Relaxed structures from a DFT study of N on O's site next to a vacancy of O in MgO (Fm-3m)

They can include metastable forms and reference structures, such as a clean host or a free molecule. Learned potentials proposed many of the starting structures, and made any amorphous part.

A periodic cell (Mg80NO78, charge +1), relaxed in HSE06:
159
Lattice="4.2019 8.4039 -8.4039 8.4039 8.4039 4.2019 8.4039 -8.4039 4.2019" pbc="T T T"
Mg 4.226 6.113 -6.303
Mg 8.371 6.298 -6.301
N 6.235 6.368 -6.303
Mg 6.488 8.377 -6.302
O 12.604 2.049 -4.15
O 8.415 2.09 -4.189
Mg 10.508 2.098 -4.201
Mg 4.2 4.18 -4.186
O 6.294 4.181 -4.179
Mg 8.396 4.209 -4.204
O 10.516 4.192 -4.19
O 4.164 6.332 -4.187
Mg 6.292 6.31 -4.237
O 8.423 6.308 -4.181
Mg 10.501 6.309 -4.205
O 6.269 8.439 -4.189
Mg 8.423 8.401 -4.186
O 10.513 8.408 -4.2
Mg 12.603 8.407 -4.199
O 8.399 10.507 -4.207
Mg 10.509 10.502 -4.204
O 10.504 12.609 -4.202
O 12.57 14.736 -4.218
O 8.359 -0.002 -2.104
Mg 10.314 -0.006 -2.103
O 10.559 2.046 -2.102
O 2.087 2.105 -2.103
Mg 4.196 2.102 -2.099
O 6.294 2.1 -2.095
Mg 8.372 2.116 -2.104
O 14.653 2.051 -2.101
Mg 12.61 2.293 -2.101
O 4.19 4.201 -2.095
Mg 6.297 4.205 -2.104
O 8.412 4.191 -2.1
Mg 10.488 4.234 -2.103
O 12.606 4.248 -2.1
Mg 14.721 4.229 -2.1
O 16.8 4.196 -2.099
O 6.293 6.307 -2.103
Mg 8.397 6.304 -2.107
O 10.505 6.309 -2.098
Mg 12.603 6.325 -2.1
O 14.711 6.309 -2.096
Mg 6.317 8.404 -2.078
O 8.398 8.407 -2.102
Mg 10.505 8.405 -2.101
O 12.605 8.406 -2.1
Mg 14.702 8.411 -2.099
O 16.817 8.405 -2.089
Mg 8.399 10.505 -2.104
O 10.492 10.496 -2.105
Mg 12.605 10.492 -2.101
O 14.709 10.504 -2.095
Mg 16.804 10.514 -2.096
O 12.569 12.542 -2.102
Mg 10.492 12.577 -2.103
Mg 14.709 12.635 -2.099
O 10.557 -0.001 -0.054
O 12.604 2.048 -0.053
Mg 6.294 -2.103 0.003
O 8.412 -2.093 -0.01
Mg 10.508 -2.104 0.003
O 2.067 0.035 -0.013
Mg 4.217 -0.003 -0.013
O 6.305 0.002 -0.003
Mg 8.376 -0.001 0.012
Mg 2.1 2.096 -0.004
O 4.194 2.101 0.006
Mg 6.3 2.102 -0.001
O 8.416 2.091 -0.014
Mg 10.51 2.095 -0.003
Mg 14.707 2.097 0.003
Mg 4.199 4.198 0.002
O 6.301 4.2 -0.002
Mg 8.404 4.197 -0.005
O 10.514 4.192 -0.011
Mg 12.604 4.231 0.016
O 14.698 4.196 -0.009
Mg 16.808 4.2 -0.001
Mg 6.3 6.299 -0.005
O 8.402 6.296 -0.01
Mg 10.503 6.308 -0.003
O 12.603 6.308 0.004
Mg 14.7 6.308 0.001
O 16.814 6.31 0.006
Mg 18.913 6.299 -0.005
Mg 8.405 8.404 -0.017
O 10.503 8.405 -0.006
Mg 12.603 8.407 -0.002
O 14.701 8.405 -0.001
Mg 16.778 8.405 -0.016
Mg 10.502 10.504 -0.006
O 12.596 10.498 0.007
Mg 14.698 10.509 -0.001
O 18.962 8.403 0.051
Mg 12.621 -0.018 0.193
O 8.399 8.407 2.048
O 4.213 -4.212 2.108
Mg 6.296 -4.197 2.103
O 8.403 -4.207 2.108
Mg 10.501 -4.202 2.101
O 6.307 -2.102 2.101
Mg 8.4 -2.099 2.1
O 10.499 -2.095 2.106
Mg 12.602 -2.121 2.127
O 4.262 0.034 2.102
Mg 6.312 -0.001 2.103
O 8.414 0 2.089
Mg 10.491 -0.001 2.131
Mg 4.229 2.111 2.102
O 6.316 2.11 2.097
Mg 8.408 2.101 2.096
O 10.514 2.088 2.087
Mg 12.604 2.115 2.132
O 14.697 2.106 2.101
Mg 6.305 4.202 2.098
O 8.405 4.199 2.091
Mg 10.504 4.203 2.103
O 12.603 4.192 2.09
Mg 14.701 4.201 2.103
O 16.811 4.21 2.096
O 6.299 6.308 2.097
Mg 8.404 6.282 2.073
O 10.497 6.306 2.098
Mg 12.598 6.304 2.107
O 14.703 6.298 2.095
Mg 16.779 6.286 2.099
O 18.958 6.353 2.099
Mg 10.521 8.404 2.075
O 12.6 8.408 2.102
Mg 14.687 8.404 2.099
O 12.598 0.003 2.153
Mg 8.421 8.385 4.007
Mg 8.402 -4.171 4.187
O 10.492 -4.209 4.213
O 8.404 -2.094 4.2
Mg 10.502 -2.096 4.208
O 12.6 -2.106 4.211
O 10.503 0.002 4.211
Mg 12.602 0.002 4.219
O 14.704 0.001 4.201
O 8.404 2.093 4.193
Mg 10.504 2.105 4.211
O 12.608 2.104 4.212
Mg 14.704 2.108 4.204
O 16.803 2.108 4.193
Mg 8.407 4.179 4.184
O 10.497 4.181 4.179
Mg 12.597 4.211 4.209
O 14.709 4.202 4.202
Mg 16.805 4.205 4.2
O 18.904 4.206 4.197
Mg 10.494 6.31 4.237
O 12.622 6.308 4.182
Mg 12.607 -2.101 6.304
Mg 14.696 0 6.276
O 14.717 2.093 6.314
Mg 16.807 2.115 6.273

A periodic cell (Mg80NO78, charge -1), relaxed in HSE06:
159
Lattice="4.2019 8.4039 -8.4039 8.4039 8.4039 4.2019 8.4039 -8.4039 4.2019" pbc="T T T"
O 8.4 4.208 -6.299
Mg 4.202 6.304 -6.303
O 6.304 6.301 -6.304
Mg 8.405 6.301 -6.301
Mg 6.304 8.403 -6.301
O 8.402 12.601 -6.301
O 8.398 2.104 -4.197
Mg 10.504 2.1 -4.205
O 12.609 2.103 -4.195
O 2.109 4.209 -4.203
Mg 4.203 4.203 -4.201
O 6.301 4.194 -4.208
Mg 8.404 4.202 -4.202
O 10.506 4.209 -4.195
O 4.199 6.299 -4.21
Mg 6.304 6.3 -4.202
O 8.409 6.299 -4.208
Mg 10.506 6.304 -4.2
O 6.304 8.395 -4.212
Mg 8.404 8.405 -4.197
O 10.517 8.404 -4.21
O 8.419 10.507 -4.216
Mg 10.51 10.504 -4.203
O 10.508 12.6 -4.197
O 12.608 14.705 -4.196
O 8.4 0 -2.102
Mg 10.505 0 -2.106
O 12.606 0 -2.102
O 2.109 2.104 -2.093
Mg 4.201 2.102 -2.099
O 6.301 2.1 -2.1
Mg 8.403 2.102 -2.104
O 10.502 2.1 -2.105
Mg 12.605 2.101 -2.103
O 14.709 2.1 -2.1
O 4.199 4.196 -2.104
Mg 6.303 4.205 -2.1
O 8.407 4.196 -2.105
Mg 10.505 4.203 -2.101
O 12.606 4.202 -2.102
Mg 14.708 4.204 -2.104
O 6.303 6.267 -2.136
Mg 8.403 6.305 -2.096
O 10.514 6.299 -2.104
Mg 12.607 6.302 -2.101
O 14.7 6.302 -2.1
Mg 6.303 8.381 -2.056
O 8.447 8.396 -2.135
Mg 10.507 8.401 -2.099
O 12.607 8.404 -2.101
Mg 14.709 8.404 -2.104
O 16.773 8.404 -2.068
Mg 8.417 10.499 -2.095
O 10.515 10.507 -2.103
Mg 12.606 10.505 -2.1
O 14.697 10.507 -2.096
Mg 10.508 12.607 -2.101
O 12.606 12.606 -2.101
Mg 14.707 12.604 -2.103
Mg 6.303 -2.103 0.001
O 8.403 -2.099 -0.002
Mg 10.506 -2.1 -0.001
O 2.109 0 0.01
Mg 4.202 0 0.002
O 6.303 0 -0.001
Mg 8.404 0 -0.003
O 10.495 0 -0.011
Mg 12.608 0.001 0.003
Mg 2.101 2.1 0.001
O 4.204 2.1 0.002
Mg 6.304 2.105 0
O 8.402 2.1 -0.003
Mg 10.502 2.1 -0.004
O 12.593 2.103 -0.016
Mg 14.708 2.098 0.002
Mg 4.204 4.206 0
O 6.303 4.199 -0.001
Mg 8.402 4.207 -0.001
O 10.509 4.196 -0.002
Mg 12.607 4.199 0.002
O 14.706 4.216 -0.013
Mg 16.808 4.201 0.001
Mg 6.303 6.35 0.001
O 8.437 6.27 0
Mg 10.501 6.305 0
O 12.605 6.304 0.001
Mg 14.707 6.306 -0.003
O 16.804 6.302 0.005
Mg 18.908 6.305 -0.004
Mg 8.357 8.407 -0.003
O 10.51 8.404 0.001
Mg 12.602 8.403 0.001
O 14.697 8.404 0.008
Mg 16.808 8.404 -0.005
O 18.907 8.404 0.002
Mg 10.506 10.504 0.004
O 12.605 10.504 0.002
Mg 14.705 10.504 -0.001
Mg 6.303 -4.203 2.104
O 8.407 -4.196 2.106
Mg 10.504 -4.202 2.101
O 6.305 -2.098 2.102
Mg 8.405 -2.103 2.1
O 10.497 -2.106 2.096
Mg 12.608 -2.099 2.105
O 4.207 0 2.1
Mg 6.305 0 2.102
O 8.404 0 2.097
Mg 10.505 -0.003 2.1
O 12.564 -0.008 2.066
Mg 4.205 2.102 2.101
O 6.308 2.1 2.097
Mg 8.405 2.103 2.099
O 10.496 2.103 2.096
Mg 12.593 2.095 2.106
Mg 6.303 4.207 2.099
O 8.406 4.197 2.103
Mg 10.501 4.205 2.1
O 12.593 4.215 2.098
Mg 14.707 4.199 2.103
O 16.821 4.216 2.098
O 6.303 6.271 2.133
Mg 8.398 6.31 2.095
O 10.508 6.303 2.106
Mg 12.603 6.304 2.101
O 14.705 6.304 2.102
Mg 16.809 6.304 2.099
O 18.91 6.306 2.099
O 8.437 8.405 2.136
Mg 10.5 8.404 2.101
O 12.606 8.404 2.105
Mg 14.705 8.404 2.1
Mg 8.404 -4.203 4.202
O 10.499 -4.209 4.203
O 8.406 -2.101 4.201
Mg 10.509 -2.099 4.201
O 12.573 -2.134 4.201
Mg 8.408 -0.001 4.201
O 10.5 0 4.2
Mg 12.653 0.003 4.199
N 14.707 0.004 4.198
O 8.405 2.101 4.201
Mg 10.504 2.1 4.203
O 12.564 2.135 4.209
Mg 14.707 2.055 4.225
O 16.85 2.135 4.21
Mg 8.403 4.205 4.201
O 10.496 4.209 4.203
Mg 12.607 4.197 4.201
O 14.707 4.211 4.211
Mg 16.806 4.197 4.201
Mg 10.503 6.303 4.202
O 12.607 6.305 4.204
Mg 8.402 8.403 4.199
Mg 12.61 -2.095 6.297
Mg 14.706 -0.001 6.257
Mg 12.607 2.096 6.301
O 14.706 2.135 6.339
Mg 16.806 2.096 6.302

A periodic cell (Mg80NO78, charge +1), relaxed in DD-r2SCAN (33.3% exact exchange):
159
Lattice="4.1658 8.3316 -8.3316 8.3316 8.3316 4.1658 8.3316 -8.3316 4.1658" pbc="T T T"
O 8.344 4.156 -6.241
Mg 4.187 6.058 -6.248
Mg 8.301 6.244 -6.246
N 6.179 6.316 -6.248
Mg 6.436 8.308 -6.247
O 8.343 2.072 -4.152
Mg 10.417 2.081 -4.165
Mg 8.324 4.173 -4.167
O 10.426 4.155 -4.153
Mg 6.238 6.256 -4.197
Mg 10.412 6.255 -4.167
O 10.423 8.335 -4.163
Mg 12.496 8.335 -4.162
O 6.217 8.367 -4.151
O 8.327 10.416 -4.17
Mg 10.419 10.411 -4.167
O 10.414 12.5 -4.165
O 12.461 14.608 -4.182
O 12.496 2.032 -4.114
Mg 4.165 4.145 -4.149
O 6.241 4.145 -4.142
O 4.128 6.277 -4.15
O 8.351 6.254 -4.144
Mg 8.351 8.329 -4.15
O 8.288 -0.002 -2.085
Mg 10.225 -0.006 -2.084
O 10.468 2.029 -2.082
O 14.529 2.035 -2.082
O 2.07 2.087 -2.084
Mg 4.161 2.084 -2.08
O 6.241 2.082 -2.077
Mg 8.301 2.097 -2.085
Mg 12.502 2.274 -2.082
O 4.155 4.165 -2.076
Mg 6.244 4.169 -2.085
O 8.34 4.155 -2.081
Mg 10.399 4.196 -2.084
O 12.498 4.212 -2.081
Mg 14.595 4.192 -2.081
O 16.656 4.16 -2.08
Mg 8.326 6.249 -2.088
O 6.239 6.253 -2.084
O 10.415 6.254 -2.079
Mg 12.495 6.271 -2.081
O 14.585 6.255 -2.077
Mg 6.263 8.332 -2.059
O 8.327 8.335 -2.083
Mg 10.415 8.333 -2.083
O 12.497 8.333 -2.081
Mg 14.576 8.338 -2.08
O 16.673 8.333 -2.07
Mg 8.328 10.415 -2.085
O 10.403 10.406 -2.086
Mg 12.497 10.401 -2.082
O 14.583 10.414 -2.077
Mg 16.66 10.423 -2.077
O 12.461 12.433 -2.083
Mg 10.402 12.469 -2.084
Mg 14.583 12.526 -2.08
O 10.466 -0.001 -0.052
O 12.497 2.031 -0.051
Mg 6.24 -2.085 0.004
O 8.34 -2.076 -0.008
Mg 10.417 -2.087 0.005
O 2.051 0.035 -0.013
Mg 4.181 -0.003 -0.012
O 6.252 0.002 -0.002
Mg 8.305 -0.001 0.012
Mg 2.083 2.079 -0.004
O 4.159 2.083 0.007
Mg 6.247 2.084 0
O 8.344 2.073 -0.012
Mg 10.42 2.078 -0.001
Mg 14.582 2.08 0.005
Mg 4.164 4.162 0.003
O 6.248 4.164 -0.001
Mg 8.332 4.161 -0.004
O 10.424 4.156 -0.01
Mg 12.496 4.194 0.017
O 14.572 4.16 -0.008
Mg 16.664 4.164 0
Mg 6.247 6.245 -0.003
O 8.33 6.242 -0.009
Mg 18.75 6.244 -0.005
Mg 10.413 6.253 -0.002
O 12.495 6.254 0.005
Mg 14.574 6.254 0.002
O 16.67 6.255 0.007
Mg 8.334 8.332 -0.016
O 10.414 8.333 -0.005
Mg 12.496 8.335 -0.001
O 14.575 8.332 0
Mg 16.635 8.333 -0.014
Mg 10.412 10.413 -0.006
O 12.489 10.408 0.008
Mg 14.572 10.418 0
O 18.798 8.331 0.051
Mg 12.514 -0.019 0.193
O 8.327 8.335 2.031
Mg 6.242 -4.161 2.085
O 8.331 -4.171 2.09
Mg 10.411 -4.165 2.083
O 6.254 -2.084 2.084
Mg 8.328 -2.082 2.083
O 10.409 -2.077 2.089
Mg 12.494 -2.102 2.11
O 4.227 0.034 2.085
Mg 6.259 -0.001 2.086
O 8.343 0 2.072
Mg 10.402 -0.001 2.113
O 12.491 0.003 2.136
Mg 4.193 2.094 2.085
O 6.262 2.092 2.08
Mg 8.336 2.083 2.08
O 10.424 2.07 2.07
Mg 12.496 2.096 2.114
O 14.571 2.088 2.084
Mg 6.252 4.166 2.08
O 8.333 4.163 2.074
Mg 10.414 4.166 2.085
O 12.496 4.157 2.073
Mg 14.575 4.166 2.087
O 16.666 4.174 2.079
Mg 8.332 6.228 2.056
Mg 12.491 6.249 2.089
O 14.577 6.244 2.078
Mg 16.636 6.232 2.082
O 6.246 6.254 2.08
O 10.407 6.252 2.081
O 18.794 6.298 2.082
Mg 10.431 8.332 2.058
O 12.493 8.335 2.084
Mg 14.561 8.331 2.082
Mg 8.349 8.313 3.973
Mg 8.335 4.144 4.149
O 10.408 4.145 4.144
O 12.513 6.254 4.147
O 10.403 -4.173 4.177
Mg 8.33 -4.136 4.152
O 8.333 -2.076 4.165
Mg 10.412 -2.078 4.173
O 12.493 -2.088 4.176
O 10.413 0.001 4.176
Mg 12.495 0.002 4.184
O 14.578 0.001 4.167
O 8.333 2.075 4.158
Mg 10.414 2.086 4.176
O 12.5 2.085 4.176
Mg 14.578 2.089 4.169
O 16.659 2.089 4.158
Mg 12.489 4.175 4.174
O 14.583 4.166 4.167
Mg 16.66 4.168 4.165
O 18.742 4.17 4.162
Mg 10.404 6.255 4.199
Mg 14.57 0 6.224
Mg 16.663 2.096 6.221
Mg 12.499 -2.083 6.25
O 14.591 2.074 6.26

A periodic cell (Mg80NO78, charge -1), relaxed in DD-r2SCAN (33.3% exact exchange):
159
Lattice="4.1658 8.3316 -8.3316 8.3316 8.3316 4.1658 8.3316 -8.3316 4.1658" pbc="T T T"
O 8.327 4.172 -6.244
Mg 4.166 6.25 -6.249
O 6.249 6.247 -6.249
Mg 8.332 6.248 -6.247
Mg 6.249 8.33 -6.247
O 8.329 12.492 -6.247
O 8.325 2.086 -4.16
Mg 10.413 2.082 -4.168
O 12.5 2.086 -4.158
O 2.09 4.173 -4.166
Mg 4.166 4.167 -4.165
O 6.246 4.159 -4.172
Mg 8.331 4.166 -4.165
O 10.415 4.173 -4.159
O 4.162 6.245 -4.173
Mg 6.249 6.246 -4.165
O 8.336 6.245 -4.171
Mg 10.415 6.25 -4.163
O 6.249 8.322 -4.176
Mg 8.331 8.332 -4.161
O 10.426 8.331 -4.174
O 8.346 10.417 -4.179
Mg 10.418 10.414 -4.166
O 10.417 12.492 -4.16
O 12.499 14.579 -4.159
Mg 6.246 0 -2.083
O 8.327 0 -2.084
Mg 10.414 0 -2.087
O 12.497 0 -2.084
O 2.09 2.086 -2.075
Mg 4.164 2.084 -2.081
O 6.246 2.082 -2.081
Mg 8.33 2.084 -2.085
O 10.411 2.083 -2.086
Mg 12.496 2.083 -2.085
O 14.581 2.082 -2.081
O 4.162 4.16 -2.085
Mg 6.248 4.169 -2.082
O 8.334 4.16 -2.086
Mg 10.414 4.167 -2.082
O 12.497 4.166 -2.084
Mg 14.581 4.168 -2.085
O 6.248 6.213 -2.117
O 10.423 6.244 -2.085
Mg 12.498 6.248 -2.082
O 14.573 6.248 -2.082
Mg 8.33 6.251 -2.078
O 8.374 8.324 -2.116
Mg 10.416 8.329 -2.081
O 12.497 8.332 -2.083
Mg 14.582 8.332 -2.085
Mg 8.344 10.409 -2.076
O 10.424 10.417 -2.085
Mg 12.497 10.415 -2.082
O 14.57 10.417 -2.078
Mg 10.417 12.499 -2.082
O 12.497 12.498 -2.083
Mg 14.58 12.496 -2.084
Mg 6.248 8.309 -2.04
O 16.628 8.332 -2.049
Mg 6.248 -2.085 0.002
O 8.33 -2.081 -0.001
Mg 10.415 -2.082 -0.001
O 2.09 0 0.01
Mg 4.165 0 0.002
O 6.248 0 0
Mg 8.331 0 -0.002
O 10.404 0 -0.01
Mg 12.499 0.001 0.003
Mg 2.082 2.082 0.002
O 4.167 2.082 0.002
Mg 6.249 2.087 0
O 8.329 2.082 -0.003
Mg 10.412 2.082 -0.003
O 12.484 2.085 -0.015
Mg 14.58 2.081 0.002
Mg 4.167 4.17 0.001
O 6.248 4.163 0
Mg 8.33 4.17 0
O 10.418 4.16 -0.002
Mg 12.498 4.163 0.002
O 14.579 4.18 -0.013
Mg 16.662 4.165 0.001
O 8.364 6.216 0
O 16.658 6.248 0.005
Mg 6.248 6.293 0.001
Mg 10.411 6.25 0.001
O 12.496 6.25 0.001
Mg 14.579 6.251 -0.002
Mg 18.745 6.25 -0.003
Mg 8.287 8.335 -0.002
O 10.419 8.332 0.002
Mg 12.493 8.331 0.001
O 14.57 8.332 0.008
Mg 16.663 8.332 -0.004
O 18.744 8.332 0.003
Mg 10.415 10.414 0.004
O 12.496 10.414 0.002
Mg 14.578 10.414 -0.001
O 12.455 -0.008 2.048
Mg 6.248 -4.166 2.086
O 8.334 -4.16 2.088
Mg 10.413 -4.166 2.084
O 6.25 -2.08 2.084
Mg 8.332 -2.085 2.083
O 10.406 -2.087 2.078
Mg 12.499 -2.081 2.087
O 4.17 0 2.083
Mg 6.25 0 2.084
O 8.331 0 2.079
Mg 10.413 -0.002 2.083
Mg 4.168 2.084 2.083
O 6.253 2.082 2.08
Mg 8.332 2.085 2.081
O 10.405 2.086 2.078
Mg 12.485 2.077 2.088
Mg 6.248 4.17 2.082
O 8.333 4.161 2.086
Mg 10.41 4.169 2.083
O 12.484 4.18 2.081
Mg 14.58 4.164 2.085
O 16.676 4.18 2.081
O 6.248 6.217 2.116
O 10.417 6.249 2.088
Mg 12.494 6.25 2.084
O 14.578 6.25 2.085
Mg 16.663 6.25 2.081
Mg 8.325 6.256 2.078
O 18.747 6.252 2.082
O 8.364 8.333 2.118
Mg 10.409 8.332 2.083
O 12.497 8.332 2.087
Mg 8.331 -4.166 4.166
O 10.408 -4.172 4.168
O 8.332 -2.083 4.165
Mg 10.417 -2.081 4.165
O 12.463 -2.116 4.165
Mg 8.335 -0.001 4.165
O 10.409 0 4.165
Mg 12.541 0.003 4.163
N 14.579 0.004 4.162
Mg 14.58 2.04 4.189
O 8.332 2.083 4.165
Mg 10.413 2.082 4.168
O 12.454 2.117 4.174
O 16.705 2.117 4.175
Mg 8.33 4.169 4.165
O 10.405 4.173 4.167
Mg 12.498 4.162 4.165
O 14.58 4.176 4.175
Mg 16.662 4.162 4.165
Mg 10.412 6.249 4.166
O 12.497 6.251 4.168
Mg 12.501 -2.077 6.243
Mg 14.579 0 6.205
Mg 12.498 2.078 6.247
Mg 16.66 2.078 6.248
O 14.579 2.117 6.285
Mg 16.661 0 8.329

A periodic cell (Mg80NO78, charge +1), relaxed in r2SCAN:
159
Lattice="4.2038 8.4076 -8.4076 8.4076 8.4076 4.2038 8.4076 -8.4076 4.2038" pbc="T T T"
O 8.418 4.195 -6.298
Mg 4.227 6.12 -6.305
Mg 8.378 6.303 -6.303
N 6.239 6.37 -6.304
Mg 6.488 8.382 -6.304
O 8.419 2.091 -4.191
Mg 10.513 2.1 -4.203
O 12.61 2.051 -4.153
Mg 4.203 4.183 -4.187
O 6.298 4.183 -4.18
Mg 8.4 4.211 -4.205
O 10.521 4.194 -4.191
O 4.167 6.333 -4.187
Mg 6.295 6.313 -4.236
O 8.427 6.311 -4.182
Mg 10.507 6.312 -4.205
O 6.274 8.442 -4.189
Mg 8.427 8.405 -4.188
O 10.518 8.411 -4.201
Mg 12.61 8.411 -4.2
O 8.403 10.511 -4.208
Mg 10.514 10.506 -4.205
O 10.509 12.614 -4.203
O 12.576 14.74 -4.22
O 8.365 -0.002 -2.104
Mg 10.323 -0.007 -2.103
O 10.563 2.049 -2.102
O 2.089 2.106 -2.103
Mg 4.199 2.103 -2.099
O 6.298 2.101 -2.096
Mg 8.377 2.116 -2.104
O 14.663 2.055 -2.101
Mg 12.616 2.29 -2.102
O 4.193 4.203 -2.095
Mg 6.301 4.207 -2.104
O 8.416 4.193 -2.1
Mg 10.494 4.235 -2.103
O 12.612 4.249 -2.1
Mg 14.728 4.23 -2.1
O 16.808 4.198 -2.099
O 6.297 6.309 -2.103
Mg 8.402 6.306 -2.107
O 10.51 6.311 -2.098
Mg 12.609 6.327 -2.1
O 14.718 6.312 -2.096
Mg 6.32 8.408 -2.078
O 8.403 8.411 -2.102
Mg 10.51 8.409 -2.101
O 12.611 8.409 -2.1
Mg 14.709 8.414 -2.099
O 16.825 8.409 -2.089
Mg 8.404 10.51 -2.104
O 10.498 10.501 -2.104
Mg 12.611 10.497 -2.101
O 14.716 10.509 -2.096
Mg 16.812 10.519 -2.096
O 12.575 12.549 -2.102
Mg 10.498 12.583 -2.103
Mg 14.715 12.639 -2.099
O 10.56 -0.002 -0.052
O 12.611 2.051 -0.05
Mg 6.298 -2.104 0.004
O 8.416 -2.095 -0.008
Mg 10.512 -2.106 0.005
O 2.071 0.034 -0.013
Mg 4.22 -0.003 -0.012
O 6.309 0.002 -0.002
Mg 8.381 -0.001 0.012
Mg 2.102 2.098 -0.003
O 4.197 2.102 0.007
Mg 6.304 2.103 0
O 8.42 2.092 -0.012
Mg 10.515 2.097 -0.001
Mg 14.715 2.098 0.005
Mg 4.202 4.2 0.003
O 6.305 4.202 -0.001
Mg 8.408 4.199 -0.004
O 10.519 4.194 -0.01
Mg 12.61 4.233 0.016
O 14.706 4.198 -0.007
Mg 16.816 4.202 0
Mg 6.304 6.302 -0.003
O 8.406 6.299 -0.009
Mg 10.508 6.31 -0.002
O 12.61 6.311 0.005
Mg 14.707 6.311 0.002
O 16.822 6.312 0.007
Mg 18.922 6.301 -0.005
Mg 8.409 8.408 -0.015
O 10.508 8.409 -0.005
Mg 12.61 8.411 -0.001
O 14.708 8.408 0
Mg 16.787 8.409 -0.014
O 18.969 8.407 0.05
Mg 10.507 10.508 -0.005
O 12.603 10.503 0.008
Mg 14.705 10.513 0
Mg 12.628 -0.019 0.189
Mg 6.299 -4.199 2.104
O 8.407 -4.209 2.11
Mg 10.506 -4.204 2.103
O 6.31 -2.103 2.103
Mg 8.405 -2.1 2.102
O 10.504 -2.096 2.108
Mg 12.608 -2.121 2.129
O 4.264 0.034 2.104
Mg 6.315 -0.001 2.105
O 8.419 0 2.091
Mg 10.497 -0.001 2.132
Mg 4.231 2.112 2.104
O 6.319 2.111 2.099
Mg 8.412 2.102 2.098
O 10.519 2.089 2.089
Mg 12.61 2.115 2.133
O 14.704 2.107 2.103
Mg 6.309 4.204 2.099
O 8.409 4.201 2.094
Mg 10.509 4.204 2.104
O 12.61 4.194 2.092
Mg 14.708 4.203 2.105
O 16.819 4.212 2.098
O 6.303 6.311 2.099
Mg 8.408 6.286 2.075
O 10.502 6.309 2.1
Mg 12.605 6.307 2.108
O 14.71 6.301 2.097
Mg 16.788 6.29 2.101
O 18.964 6.354 2.101
O 8.403 8.411 2.052
Mg 10.526 8.408 2.077
O 12.607 8.411 2.103
Mg 14.695 8.407 2.101
O 12.605 0.003 2.153
Mg 8.425 8.389 4.015
Mg 8.406 -4.174 4.19
O 10.498 -4.211 4.215
O 8.409 -2.095 4.203
Mg 10.507 -2.097 4.211
O 12.607 -2.107 4.214
O 10.509 0.001 4.214
Mg 12.609 0.002 4.221
O 14.711 0.001 4.204
O 8.409 2.094 4.196
Mg 10.509 2.105 4.214
O 12.614 2.105 4.214
Mg 14.711 2.108 4.207
O 16.811 2.108 4.196
Mg 8.411 4.182 4.188
O 10.503 4.183 4.183
Mg 12.603 4.213 4.212
O 14.716 4.204 4.205
Mg 16.812 4.206 4.203
O 18.913 4.208 4.2
Mg 10.499 6.312 4.237
O 12.627 6.311 4.185
Mg 12.613 -2.102 6.307
Mg 14.703 0 6.28
O 14.724 2.094 6.317
Mg 16.815 2.115 6.278
